Relaxed point defects in AgAlS2 (I-42d)

Each is one defect in a periodic cell, named by the atoms that it adds and removes. Nearby atoms may have rearranged, and its site needn't be the most stable one. Unless it was free, the lattice is the bulk crystal's, which may come from another functional.

P in place of one S atom (Ag24Al24PS47, charge -1), relaxed in r2SCAN+rVV10:
96
Lattice="-5.7093 5.7093 -10.2892 -8.564 -8.564 -5.1446 -8.564 8.564 5.1446" pbc="T T T"
Ag -14.215 -2.819 -15.374
P -12.691 -1.424 -14.143
Ag -14.219 -0.028 -12.918
S -18.56 1.692 -11.578
S -12.854 1.719 -11.56
S -12.819 -4.062 -11.516
Ag -17.134 0.034 -10.282
Ag -11.431 -0.014 -10.347
Al -19.979 2.878 -10.281
Al -14.273 2.882 -10.288
Al -8.572 2.853 -10.287
Ag -11.408 5.709 -10.279
S -9.726 -4.283 -8.997
S -13.095 -1.429 -9.004
S -15.435 1.441 -8.995
S -9.757 1.414 -9.017
S -18.801 4.258 -8.972
S -13.105 4.306 -8.99
S -7.392 4.284 -9.024
S -15.474 7.144 -9.002
S -9.722 7.14 -9.006
Ag -11.409 -2.858 -7.723
Al -14.261 0.001 -7.723
Al -8.567 0.006 -7.72
Ag -17.116 2.864 -7.711
Ag -11.418 2.861 -7.73
Ag -5.697 2.905 -7.708
Al -20.032 5.74 -7.736
Al -14.283 5.734 -7.712
Al -8.536 5.717 -7.718
Ag -17.196 8.564 -7.723
Ag -11.399 8.573 -7.732
S -10.011 -6.879 -6.461
S -15.691 -1.167 -6.429
S -9.978 -1.183 -6.422
S -12.837 1.178 -6.433
S -7.13 1.185 -6.445
S -15.684 4.544 -6.416
S -9.991 4.544 -6.447
S -18.54 6.857 -6.417
S -12.842 6.907 -6.434
S -7.158 6.889 -6.392
S -15.723 10.238 -6.448
Ag -8.555 2.872 -5.16
Al -11.412 5.721 -5.157
Al -5.701 5.702 -5.157
Al -11.398 -5.705 -5.149
Ag -14.271 -2.854 -5.139
Ag -8.556 -2.908 -5.149
Al -17.118 0.004 -5.136
Al -11.411 -0.003 -5.146
Al -5.722 0.001 -5.144
Ag -14.276 2.845 -5.137
Al -17.122 5.718 -5.133
Ag -14.275 8.59 -5.149
S -6.895 -1.433 -3.868
S -10.225 1.429 -3.876
S -12.578 4.286 -3.881
S -10.248 7.148 -3.858
S -15.942 7.155 -3.856
S -12.597 10.005 -3.854
S -10.252 -4.279 -3.835
S -12.603 -1.408 -3.849
S -15.95 1.425 -3.846
S -4.546 1.413 -3.845
S -6.885 4.285 -3.846
Al -5.708 -2.862 -2.579
Al -11.422 -2.842 -2.572
Ag -8.562 -0.012 -2.573
Ag -2.845 -0.023 -2.581
Al -11.406 2.858 -2.586
Al -5.709 2.855 -2.567
Ag -14.236 5.732 -2.595
Ag -8.559 5.726 -2.575
Al -11.42 8.582 -2.573
Ag -14.27 0.017 -2.516
Al -17.113 2.868 -2.549
S -10.012 -1.657 -1.27
S -4.285 -1.678 -1.284
S -12.831 1.724 -1.305
S -7.136 1.672 -1.281
S -9.98 4.036 -1.297
S -4.283 4.032 -1.281
S -15.665 4.066 -1.337
S -12.84 7.408 -1.283
S -9.979 9.737 -1.284
Ag -11.489 0.02 0.002
Al -14.321 2.83 0.028
Al -8.576 2.845 -0.003
Ag -11.42 5.714 -0.002
Ag -11.396 11.392 0.034
S -13.097 4.318 1.256
S -7.391 4.267 1.274
S -9.724 7.126 1.278
Al -8.559 5.692 2.573
S -7.14 6.859 3.842

P in place of one S atom (Ag24Al24PS47, charge +1), relaxed in r2SCAN+rVV10:
96
Lattice="-5.7093 5.7093 -10.2892 -8.564 -8.564 -5.1446 -8.564 8.564 5.1446" pbc="T T T"
Ag -14.232 -2.776 -15.313
P -12.611 -1.435 -14.151
Ag -14.227 -0.083 -12.996
S -12.867 1.6 -11.659
S -18.586 1.705 -11.556
S -12.827 -4.085 -11.508
Al -14.281 2.817 -10.322
Al -8.579 2.83 -10.296
Ag -11.415 0.013 -10.246
Al -19.987 2.871 -10.235
S -9.738 -4.287 -9.01
S -13.092 -1.434 -8.995
S -15.449 1.39 -9.037
S -9.739 1.425 -8.983
S -13.095 4.242 -9.037
S -18.775 4.274 -8.968
S -7.402 4.291 -9.037
S -15.436 7.132 -9
S -9.749 7.131 -9.004
Ag -11.397 -2.847 -7.72
Al -14.27 -0.009 -7.713
Al -8.555 -0.006 -7.702
Ag -17.079 2.833 -7.714
Ag -11.418 2.858 -7.707
Ag -5.724 2.897 -7.711
Al -14.26 5.684 -7.739
Al -8.571 5.709 -7.722
Ag -17.114 8.549 -7.71
Ag -11.408 8.561 -7.702
Al -19.962 5.664 -7.648
S -12.831 6.862 -6.45
S -9.974 -6.872 -6.411
S -15.702 -1.177 -6.426
S -9.973 -1.187 -6.41
S -12.843 1.173 -6.432
S -7.118 1.181 -6.433
S -15.689 4.53 -6.435
S -9.97 4.522 -6.428
S -18.549 6.9 -6.399
S -7.118 6.876 -6.439
S -15.691 10.236 -6.419
Ag -14.265 2.857 -5.151
Al -11.403 5.705 -5.153
Ag -14.253 8.539 -5.157
Ag -8.583 8.542 -5.185
Ag -8.586 -2.904 -5.126
Al -17.119 0.006 -5.138
Al -11.411 0 -5.147
Al -5.71 -0.007 -5.138
Ag -8.551 2.844 -5.137
Al -17.115 5.706 -5.139
Al -5.694 5.688 -5.125
S -12.596 -1.433 -3.869
S -6.899 -1.44 -3.864
S -15.942 1.432 -3.855
S -10.226 1.417 -3.857
S -12.571 4.273 -3.87
S -15.946 7.146 -3.861
S -10.238 7.142 -3.865
S -10.267 -4.295 -3.808
S -4.544 1.399 -3.817
S -6.888 4.28 -3.842
S -12.613 9.995 -3.845
Al -5.705 -2.874 -2.615
Ag -14.261 -0.011 -2.612
Ag -8.54 0.012 -2.557
Al -17.108 2.874 -2.58
Al -11.395 2.852 -2.577
Al -5.708 2.857 -2.553
Ag -14.23 5.736 -2.626
Ag -8.567 5.713 -2.559
Al -11.418 8.567 -2.571
Al -11.438 -2.831 -2.549
Ag -2.853 0.01 -2.521
S -9.985 -1.673 -1.287
S -4.309 -1.706 -1.285
S -12.833 1.666 -1.314
S -7.134 1.699 -1.256
S -9.982 4.032 -1.272
S -4.266 4.04 -1.285
S -15.68 4.084 -1.334
S -12.836 7.387 -1.278
S -9.978 9.735 -1.294
Al -14.246 2.893 -0.058
Ag -11.419 0.011 0.004
Ag -5.715 -0.001 -0.007
Al -8.555 2.879 0.034
Al -2.869 2.856 0.012
Ag -11.382 5.729 -0.003
Ag -5.718 5.703 -0.005
Ag -11.402 11.347 0.054
S -13.062 4.281 1.263
S -7.383 4.314 1.334
S -9.737 7.162 1.318
Al -8.568 5.744 2.613
S -7.154 6.967 3.945

P in place of one S atom (Ag24Al24PS47, atomic moments summing to 0.6 μB), relaxed in r2SCAN+rVV10:
96
Lattice="-5.7093 5.7093 -10.2892 -8.564 -8.564 -5.1446 -8.564 8.564 5.1446" pbc="T T T"
Ag -14.255 -2.785 -15.323
P -12.622 -1.432 -14.148
Ag -14.251 -0.085 -12.962
S -12.868 1.636 -11.63
S -18.574 1.694 -11.58
S -12.824 -4.076 -11.524
Ag -11.42 -0.001 -10.295
Al -14.275 2.835 -10.31
Al -8.578 2.838 -10.292
Al -19.978 2.867 -10.265
Ag -11.418 5.711 -10.285
S -9.731 -4.286 -9.004
S -13.09 -1.435 -9.001
S -15.443 1.413 -9.014
S -9.746 1.417 -8.998
S -18.778 4.264 -8.985
S -13.099 4.264 -9.021
S -7.402 4.27 -9.013
S -15.447 7.134 -9.002
S -9.728 7.131 -9.006
Ag -11.405 -2.859 -7.716
Al -14.265 -0.007 -7.718
Al -8.56 -0.005 -7.713
Ag -17.103 2.843 -7.71
Ag -11.417 2.855 -7.72
Ag -5.701 2.874 -7.711
Al -19.97 5.678 -7.685
Al -14.268 5.7 -7.728
Al -8.558 5.705 -7.714
Ag -17.13 8.552 -7.711
Ag -11.408 8.558 -7.727
S -9.989 -6.878 -6.443
S -15.694 -1.176 -6.426
S -9.982 -1.183 -6.422
S -12.842 1.175 -6.433
S -7.129 1.179 -6.438
S -15.688 4.533 -6.427
S -9.987 4.531 -6.436
S -18.54 6.878 -6.413
S -12.838 6.881 -6.446
S -7.14 6.874 -6.41
S -15.702 10.243 -6.432
Ag -8.557 2.856 -5.151
Al -11.413 5.71 -5.154
Ag -14.263 8.564 -5.155
Ag -8.578 8.573 -5.155
Al -11.416 -5.708 -5.148
Ag -8.566 -2.884 -5.145
Al -17.118 0.002 -5.14
Al -11.412 0.002 -5.147
Al -5.713 -0.002 -5.143
Ag -14.271 2.849 -5.142
Al -17.114 5.711 -5.136
Al -5.696 5.688 -5.136
S -12.599 -1.42 -3.861
S -6.892 -1.434 -3.863
S -15.943 1.424 -3.851
S -10.224 1.422 -3.866
S -12.578 4.277 -3.872
S -15.941 7.148 -3.862
S -10.243 7.138 -3.862
S -12.595 9.991 -3.854
S -10.257 -4.282 -3.842
S -4.543 1.406 -3.833
S -6.889 4.278 -3.846
Al -5.706 -2.867 -2.595
Al -11.428 -2.841 -2.568
Ag -14.263 0 -2.557
Ag -8.551 0.001 -2.562
Ag -2.852 -0.015 -2.556
Al -17.106 2.87 -2.571
Al -11.396 2.856 -2.585
Al -5.711 2.852 -2.563
Ag -14.231 5.739 -2.606
Ag -8.561 5.716 -2.569
Al -11.412 8.568 -2.571
S -9.994 -1.676 -1.283
S -4.3 -1.694 -1.281
S -12.825 1.693 -1.307
S -7.136 1.686 -1.266
S -9.983 4.036 -1.284
S -4.279 4.032 -1.285
S -15.672 4.073 -1.331
S -12.835 7.397 -1.279
S -9.978 9.737 -1.287
Ag -11.433 0.012 -0.004
Al -14.259 2.882 -0.026
Al -8.564 2.866 0.015
Ag -11.405 5.721 -0.001
Ag -5.709 5.705 0.003
Ag -11.4 11.373 0.04
S -13.068 4.295 1.276
S -7.388 4.297 1.308
S -9.73 7.142 1.297
Al -8.561 5.727 2.596
S -7.156 6.928 3.915
